Relaxed structures: Cmmm Nb5B6(010) on Fm-3m Cu(110)

5 cells of Nb5B6(010) on 6 of Cu(110), with [201] along [001]; the film is strained by +4.5% and −0.5% in the plane and −0.7% along its normal. The learned potential PET-MAD placed the film on the substrate, for up to three pairs of terminations. DFT then relaxed up to 6 Å on each side of the interface, with the rest of the substrate held and the rest of the film rigid, and the same atoms of each slab alone.

The interface (60 B, 60 Cu and 50 Nb atoms), relaxed in r2SCAN+rVV10:
170
Lattice="0 7.1388 0 -7.5718 0 0 0 0 48" pbc="T T F"
Cu -6.306 1.783 7.163
Cu -3.782 1.783 7.163
Cu -1.258 1.783 7.163
Cu -6.306 5.352 7.163
Cu -3.782 5.352 7.163
Cu -1.258 5.352 7.163
Cu -7.568 3.568 8.298
Cu -5.044 3.568 8.298
Cu -2.52 3.568 8.298
Cu -7.568 7.137 8.298
Cu -5.044 7.137 8.298
Cu -2.52 7.137 8.298
Cu -6.305 1.785 9.595
Cu -3.781 1.785 9.595
Cu -1.257 1.785 9.595
Cu -6.305 5.354 9.595
Cu -3.781 5.354 9.595
Cu -1.257 5.354 9.595
Cu -7.57 0 10.831
Cu -5.046 0 10.831
Cu -2.523 0 10.831
Cu -7.57 3.569 10.831
Cu -5.046 3.569 10.831
Cu -2.523 3.569 10.831
Cu -6.31 1.785 12.069
Cu -3.786 1.785 12.069
Cu -1.262 1.785 12.069
Cu -6.31 5.354 12.069
Cu -3.786 5.354 12.069
Cu -1.262 5.354 12.069
Cu -5.031 3.588 13.349
Cu -0.012 3.582 13.252
Cu -5.024 7.129 13.342
Cu -0.016 7.13 13.307
Cu -2.542 0.032 13.384
Cu -2.523 3.545 13.402
Cu -6.312 1.784 14.456
Cu -6.277 5.379 14.584
Cu -1.327 5.384 14.589
Cu -3.822 1.816 14.697
Cu -1.262 1.758 14.684
Cu -3.762 5.343 14.695
Cu -0.044 3.642 15.608
Cu -0.012 7.05 15.782
Cu -5.018 0.004 15.881
Cu -5.081 3.654 15.92
Cu -2.574 0.088 15.979
Cu -2.537 3.442 16.032
Cu -6.396 1.784 16.73
Cu -1.417 5.334 17.075
Cu -6.274 5.502 17.167
Cu -3.785 5.393 17.255
Cu -4.052 1.943 17.427
Cu -1.044 1.147 17.593
Cu -7.519 3.531 17.902
Cu -3.096 0.121 18.683
Cu -2.172 3.029 18.651
Cu -5.03 4.053 18.733
Cu -6.338 1.514 18.941
Cu -0.234 5.98 18.919
Nb -2.613 5.096 20.188
Nb -5.526 6.498 20.194
Nb -1.077 0.877 20.268
Nb -4.095 2.181 20.27
Nb -7.153 3.676 20.333
B -3.317 0.085 21.005
B -1.85 2.973 21.025
B -4.855 4.347 20.996
B -0.32 5.839 21.033
B -6.361 1.512 21.057
B -7.107 0.094 21.99
B -2.583 1.53 22.011
B -5.605 2.939 22.016
B -1.102 4.402 22.001
B -4.089 5.796 21.975
Nb -4.838 0.795 22.741
Nb -3.348 3.671 22.734
Nb -6.362 5.095 22.729
Nb -1.831 6.529 22.738
Nb -0.322 2.243 22.754
Nb -7.126 0.097 24.573
Nb -2.584 1.527 24.576
Nb -5.611 2.951 24.574
Nb -1.067 4.385 24.576
Nb -4.095 5.807 24.576
B -4.855 0.811 25.28
B -0.311 2.239 25.28
B -3.34 3.667 25.28
B -6.369 5.095 25.28
B -1.826 6.522 25.28
B -1.067 0.812 26.243
B -4.096 2.24 26.243
B -7.125 3.667 26.243
B -2.582 5.095 26.243
B -5.61 6.523 26.243
Nb -3.338 0.098 27.138
Nb -6.367 1.525 27.138
Nb -1.824 2.953 27.138
Nb -4.852 4.381 27.138
Nb -0.309 5.809 27.138
B -1.067 0.811 28.034
B -4.096 2.239 28.034
B -7.125 3.667 28.034
B -2.582 5.095 28.034
B -5.611 6.522 28.034
B -4.854 0.813 28.996
B -0.311 2.24 28.996
B -3.339 3.668 28.996
B -6.368 5.096 28.996
B -1.825 6.524 28.996
Nb -7.125 0.099 29.719
Nb -2.582 1.526 29.719
Nb -5.611 2.954 29.719
Nb -1.067 4.382 29.719
Nb -4.096 5.81 29.719
Nb -4.854 0.813 31.534
Nb -0.311 2.24 31.534
Nb -3.34 3.668 31.534
Nb -6.369 5.096 31.534
Nb -1.826 6.524 31.534
B -7.125 0.098 32.262
B -2.582 1.526 32.262
B -5.611 2.954 32.262
B -1.068 4.381 32.262
B -4.097 5.809 32.262
B -3.339 0.099 33.314
B -6.368 1.527 33.314
B -1.825 2.955 33.314
B -4.854 4.383 33.314
B -0.311 5.81 33.314
Nb -1.068 0.812 34.041
Nb -4.096 2.24 34.041
Nb -7.125 3.667 34.041
Nb -2.582 5.095 34.041
Nb -5.611 6.523 34.041
Nb -3.341 0.098 35.857
Nb -6.369 1.526 35.857
Nb -1.826 2.954 35.857
Nb -4.855 4.382 35.857
Nb -0.312 5.809 35.857
B -1.069 0.811 36.576
B -4.098 2.239 36.576
B -7.127 3.667 36.576
B -2.584 5.095 36.576
B -5.613 6.522 36.576
B -4.856 0.811 37.529
B -0.313 2.239 37.529
B -3.341 3.666 37.529
B -6.37 5.094 37.529
B -1.827 6.522 37.529
Nb -7.126 0.097 38.432
Nb -2.583 1.524 38.432
Nb -5.612 2.952 38.432
Nb -1.069 4.38 38.432
Nb -4.097 5.808 38.432
B -4.855 0.81 39.313
B -0.312 2.238 39.313
B -3.341 3.666 39.313
B -6.37 5.093 39.313
B -1.826 6.521 39.313
B -1.069 0.81 40.25
B -4.098 2.238 40.25
B -7.126 3.666 40.25
B -2.583 5.094 40.25
B -5.612 6.521 40.25
Nb -3.341 0.096 40.931
Nb -6.37 1.524 40.931
Nb -1.827 2.952 40.931
Nb -4.856 4.379 40.931
Nb -0.312 5.807 40.931

The strained slab of Cmmm Nb5B6(010) alone (60 B and 50 Nb atoms), relaxed in r2SCAN+rVV10:
110
Lattice="0 7.1388 0 -7.5718 0 0 0 0 34.56" pbc="T T F"
Nb -1.06 0.833 6.949
Nb -4.089 2.261 6.949
Nb -7.117 3.689 6.949
Nb -2.574 5.116 6.949
Nb -5.603 6.544 6.949
B -3.332 0.119 7.668
B -6.36 1.547 7.668
B -1.817 2.975 7.668
B -4.846 4.403 7.668
B -0.303 5.83 7.668
B -7.117 0.119 8.63
B -2.574 1.547 8.63
B -5.603 2.975 8.63
B -1.06 4.403 8.63
B -4.088 5.83 8.63
Nb -4.846 0.833 9.379
Nb -0.303 2.261 9.379
Nb -3.331 3.689 9.379
Nb -6.36 5.117 9.379
Nb -1.817 6.544 9.379
Nb -7.117 0.119 11.238
Nb -2.574 1.547 11.238
Nb -5.603 2.975 11.238
Nb -1.06 4.403 11.238
Nb -4.089 5.83 11.238
B -4.846 0.833 11.934
B -0.303 2.261 11.934
B -3.332 3.689 11.934
B -6.361 5.116 11.934
B -1.818 6.544 11.934
B -1.059 0.834 12.896
B -4.088 2.261 12.896
B -7.117 3.689 12.896
B -2.573 5.117 12.896
B -5.602 6.545 12.896
Nb -3.33 0.119 13.791
Nb -6.358 1.547 13.791
Nb -1.815 2.975 13.791
Nb -4.844 4.403 13.791
Nb -0.301 5.83 13.791
B -1.059 0.833 14.688
B -4.088 2.261 14.688
B -7.117 3.688 14.688
B -2.574 5.116 14.688
B -5.602 6.544 14.688
B -4.846 0.834 15.65
B -0.302 2.262 15.65
B -3.331 3.69 15.65
B -6.36 5.118 15.65
B -1.817 6.545 15.65
Nb -7.117 0.12 16.372
Nb -2.574 1.548 16.372
Nb -5.602 2.976 16.372
Nb -1.059 4.404 16.372
Nb -4.088 5.832 16.372
Nb -4.846 0.834 18.188
Nb -0.303 2.262 18.188
Nb -3.332 3.69 18.188
Nb -6.361 5.118 18.188
Nb -1.817 6.545 18.188
B -7.117 0.12 18.916
B -2.574 1.548 18.916
B -5.603 2.975 18.916
B -1.06 4.403 18.916
B -4.088 5.831 18.916
B -3.331 0.121 19.967
B -6.36 1.549 19.967
B -1.817 2.976 19.967
B -4.846 4.404 19.967
B -0.302 5.832 19.967
Nb -1.059 0.834 20.695
Nb -4.088 2.261 20.695
Nb -7.117 3.689 20.695
Nb -2.574 5.117 20.695
Nb -5.603 6.545 20.695
Nb -3.332 0.12 22.511
Nb -6.361 1.548 22.511
Nb -1.818 2.976 22.511
Nb -4.847 4.403 22.511
Nb -0.304 5.831 22.511
B -1.061 0.833 23.23
B -4.09 2.261 23.23
B -7.119 3.689 23.23
B -2.576 5.116 23.23
B -5.604 6.544 23.23
B -4.848 0.832 24.183
B -0.304 2.26 24.183
B -3.333 3.688 24.183
B -6.362 5.116 24.183
B -1.819 6.544 24.183
Nb -7.118 0.118 25.086
Nb -2.575 1.546 25.086
Nb -5.604 2.974 25.086
Nb -1.06 4.402 25.086
Nb -4.089 5.829 25.086
B -4.847 0.832 25.966
B -0.304 2.26 25.966
B -3.333 3.687 25.966
B -6.361 5.115 25.966
B -1.818 6.543 25.966
B -1.061 0.832 26.903
B -4.089 2.26 26.903
B -7.118 3.688 26.903
B -2.575 5.115 26.903
B -5.604 6.543 26.903
Nb -3.333 0.118 27.585
Nb -6.362 1.546 27.585
Nb -1.819 2.973 27.585
Nb -4.847 4.401 27.585
Nb -0.304 5.829 27.585

The interface (60 B, 60 Cu and 50 Nb atoms), relaxed in r2SCAN+rVV10:
170
Lattice="0 7.1388 0 -7.5718 0 0 0 0 48" pbc="T T F"
Cu -6.306 1.783 7.165
Cu -3.782 1.783 7.165
Cu -1.258 1.783 7.165
Cu -6.306 5.352 7.165
Cu -3.782 5.352 7.165
Cu -1.258 5.352 7.165
Cu -7.568 3.568 8.301
Cu -5.044 3.568 8.301
Cu -2.52 3.568 8.301
Cu -7.568 7.137 8.301
Cu -5.044 7.137 8.301
Cu -2.52 7.137 8.301
Cu -6.305 1.785 9.598
Cu -3.781 1.785 9.598
Cu -1.257 1.785 9.598
Cu -6.305 5.354 9.598
Cu -3.781 5.354 9.598
Cu -1.257 5.354 9.598
Cu -7.57 0 10.833
Cu -5.046 0 10.833
Cu -2.523 0 10.833
Cu -7.57 3.569 10.833
Cu -5.046 3.569 10.833
Cu -2.523 3.569 10.833
Cu -6.31 1.785 12.071
Cu -3.786 1.785 12.071
Cu -1.262 1.785 12.071
Cu -6.31 5.354 12.071
Cu -3.786 5.354 12.071
Cu -1.262 5.354 12.071
Cu -2.536 0.012 13.253
Cu -7.548 3.561 13.343
Cu -2.54 3.56 13.309
Cu -7.553 0.021 13.351
Cu -5.065 3.601 13.386
Cu -5.048 7.114 13.403
Cu -1.262 5.355 14.454
Cu -3.853 1.813 14.588
Cu -1.227 1.811 14.586
Cu -6.285 1.778 14.7
Cu -3.789 5.325 14.691
Cu -6.343 5.385 14.7
Cu -2.569 0.073 15.608
Cu -2.538 3.481 15.782
Cu -0.026 0.083 15.92
Cu -7.541 3.578 15.887
Cu -5.099 3.655 15.988
Cu -5.065 7.012 16.036
Cu -1.352 5.362 16.723
Cu -3.943 1.763 17.069
Cu -1.225 1.924 17.154
Cu -6.309 1.819 17.262
Cu -6.576 5.499 17.424
Cu -3.565 4.711 17.598
Cu -2.474 7.102 17.901
Cu -7.562 0.464 18.723
Cu -5.615 3.679 18.692
Cu -4.7 6.586 18.653
Cu -2.754 2.399 18.915
Cu -1.294 5.051 18.931
Nb -5.13 1.511 20.199
Nb -0.496 2.905 20.215
Nb -2.111 0.076 20.334
Nb -3.584 4.434 20.279
Nb -6.623 5.737 20.269
B -7.384 0.762 20.975
B -2.84 2.246 21.016
B -5.838 3.638 20.974
B -1.312 5.063 21.035
B -4.374 6.523 20.996
B -3.626 0.815 21.906
B -6.61 2.209 21.888
B -2.054 3.64 21.902
B -5.107 5.078 21.915
B -0.558 6.497 21.921
Nb -5.871 0.082 22.805
Nb -1.311 1.511 22.813
Nb -4.355 2.938 22.808
Nb -7.361 4.349 22.816
Nb -2.842 5.794 22.837
B -3.599 0.798 23.713
B -6.615 2.218 23.706
B -2.073 3.647 23.71
B -5.107 5.077 23.716
B -0.558 6.503 23.717
B -7.374 0.792 24.672
B -2.834 2.223 24.669
B -5.86 3.647 24.674
B -1.316 5.074 24.672
B -4.354 6.509 24.675
Nb -2.076 0.079 25.386
Nb -5.105 1.507 25.386
Nb -0.562 2.935 25.386
Nb -3.591 4.363 25.386
Nb -6.619 5.79 25.386
Nb -7.377 0.793 27.202
Nb -2.834 2.221 27.202
Nb -5.863 3.649 27.202
Nb -1.32 5.077 27.202
Nb -4.349 6.504 27.202
B -2.077 0.079 27.93
B -5.105 1.506 27.93
B -0.562 2.934 27.93
B -3.591 4.362 27.93
B -6.62 5.79 27.93
B -5.862 0.08 28.981
B -1.319 1.508 28.981
B -4.348 2.935 28.981
B -7.377 4.363 28.981
B -2.834 5.791 28.981
Nb -3.591 0.793 29.709
Nb -6.619 2.22 29.709
Nb -2.076 3.648 29.709
Nb -5.105 5.076 29.709
Nb -0.562 6.504 29.709
Nb -5.864 0.079 31.525
Nb -1.321 1.507 31.525
Nb -4.349 2.935 31.525
Nb -7.378 4.362 31.525
Nb -2.835 5.79 31.525
B -3.592 0.792 32.247
B -6.62 2.22 32.247
B -2.077 3.648 32.247
B -5.106 5.075 32.247
B -0.563 6.503 32.247
B -7.376 0.793 33.209
B -2.833 2.22 33.209
B -5.862 3.648 33.209
B -1.319 5.076 33.209
B -4.348 6.504 33.209
Nb -2.075 0.078 34.105
Nb -5.104 1.506 34.105
Nb -0.561 2.934 34.105
Nb -3.589 4.362 34.105
Nb -6.618 5.789 34.105
B -7.376 0.792 35.001
B -2.833 2.22 35.001
B -5.862 3.647 35.001
B -1.319 5.075 35.001
B -4.348 6.503 35.001
B -3.591 0.793 35.963
B -6.62 2.221 35.963
B -2.077 3.649 35.963
B -5.105 5.077 35.963
B -0.562 6.504 35.963
Nb -5.861 0.08 36.672
Nb -1.318 1.508 36.672
Nb -4.347 2.936 36.672
Nb -7.376 4.363 36.672
Nb -2.833 5.791 36.672
Nb -3.588 0.791 38.496
Nb -6.617 2.219 38.496
Nb -2.074 3.647 38.496
Nb -5.103 5.074 38.496
Nb -0.56 6.502 38.496
B -5.86 0.078 39.225
B -1.317 1.506 39.225
B -4.346 2.934 39.225
B -7.374 4.361 39.225
B -2.831 5.789 39.225
B -2.074 0.076 40.221
B -5.103 1.504 40.221
B -0.56 2.931 40.221
B -3.589 4.359 40.221
B -6.617 5.787 40.221
Nb -7.375 0.789 40.921
Nb -2.832 2.217 40.921
Nb -5.861 3.645 40.921
Nb -1.318 5.072 40.921
Nb -4.347 6.5 40.921

The strained slab of Cmmm Nb5B6(010) alone (60 B and 50 Nb atoms), relaxed in r2SCAN+rVV10:
110
Lattice="0 7.1388 0 -7.5718 0 0 0 0 34.56" pbc="T T F"
Nb -2.068 0.101 6.968
Nb -5.097 1.529 6.968
Nb -0.554 2.956 6.968
Nb -3.583 4.384 6.968
Nb -6.611 5.812 6.968
B -7.369 0.815 7.645
B -2.826 2.242 7.644
B -5.854 3.67 7.645
B -1.311 5.098 7.645
B -4.34 6.526 7.645
B -3.583 0.815 8.544
B -6.611 2.242 8.545
B -2.068 3.67 8.544
B -5.097 5.098 8.545
B -0.554 6.526 8.545
Nb -5.854 0.101 9.488
Nb -1.311 1.529 9.488
Nb -4.34 2.956 9.488
Nb -7.369 4.384 9.488
Nb -2.826 5.812 9.488
B -3.583 0.815 10.376
B -6.611 2.242 10.377
B -2.068 3.67 10.376
B -5.097 5.098 10.377
B -0.554 6.526 10.377
B -7.369 0.815 11.331
B -2.825 2.242 11.331
B -5.854 3.67 11.331
B -1.311 5.098 11.331
B -4.34 6.526 11.331
Nb -2.068 0.101 12.05
Nb -5.097 1.528 12.05
Nb -0.554 2.956 12.05
Nb -3.583 4.384 12.05
Nb -6.611 5.812 12.05
Nb -7.369 0.815 13.865
Nb -2.826 2.242 13.865
Nb -5.855 3.67 13.865
Nb -1.312 5.098 13.865
Nb -4.341 6.526 13.865
B -2.069 0.1 14.593
B -5.097 1.528 14.593
B -0.554 2.956 14.593
B -3.583 4.383 14.593
B -6.612 5.811 14.593
B -5.854 0.101 15.645
B -1.311 1.529 15.645
B -4.34 2.957 15.645
B -7.369 4.385 15.645
B -2.826 5.812 15.645
Nb -3.583 0.814 16.372
Nb -6.611 2.242 16.372
Nb -2.068 3.67 16.372
Nb -5.097 5.097 16.372
Nb -0.554 6.525 16.372
Nb -5.856 0.1 18.188
Nb -1.313 1.528 18.188
Nb -4.341 2.956 18.188
Nb -7.37 4.384 18.188
Nb -2.827 5.811 18.188
B -3.584 0.813 18.91
B -6.612 2.241 18.91
B -2.069 3.669 18.91
B -5.098 5.097 18.91
B -0.555 6.524 18.91
B -7.368 0.814 19.873
B -2.825 2.242 19.873
B -5.854 3.669 19.873
B -1.311 5.097 19.873
B -4.34 6.525 19.873
Nb -2.067 0.1 20.768
Nb -5.096 1.528 20.768
Nb -0.553 2.955 20.768
Nb -3.581 4.383 20.768
Nb -6.61 5.811 20.768
B -7.368 0.813 21.664
B -2.825 2.241 21.664
B -5.854 3.669 21.664
B -1.311 5.097 21.664
B -4.34 6.524 21.664
B -3.583 0.815 22.626
B -6.612 2.242 22.626
B -2.069 3.67 22.626
B -5.097 5.098 22.626
B -0.554 6.526 22.626
Nb -5.853 0.102 23.335
Nb -1.31 1.529 23.335
Nb -4.339 2.957 23.335
Nb -7.368 4.385 23.335
Nb -2.825 5.813 23.335
Nb -3.58 0.812 25.159
Nb -6.609 2.24 25.159
Nb -2.066 3.668 25.159
Nb -5.095 5.096 25.159
Nb -0.552 6.524 25.159
B -5.852 0.1 25.888
B -1.309 1.527 25.888
B -4.338 2.955 25.888
B -7.366 4.383 25.888
B -2.823 5.811 25.888
B -2.066 0.097 26.885
B -5.095 1.525 26.885
B -0.552 2.953 26.885
B -3.581 4.381 26.885
B -6.609 5.808 26.885
Nb -7.367 0.81 27.585
Nb -2.824 2.238 27.585
Nb -5.853 3.666 27.585
Nb -1.31 5.094 27.585
Nb -4.339 6.521 27.585
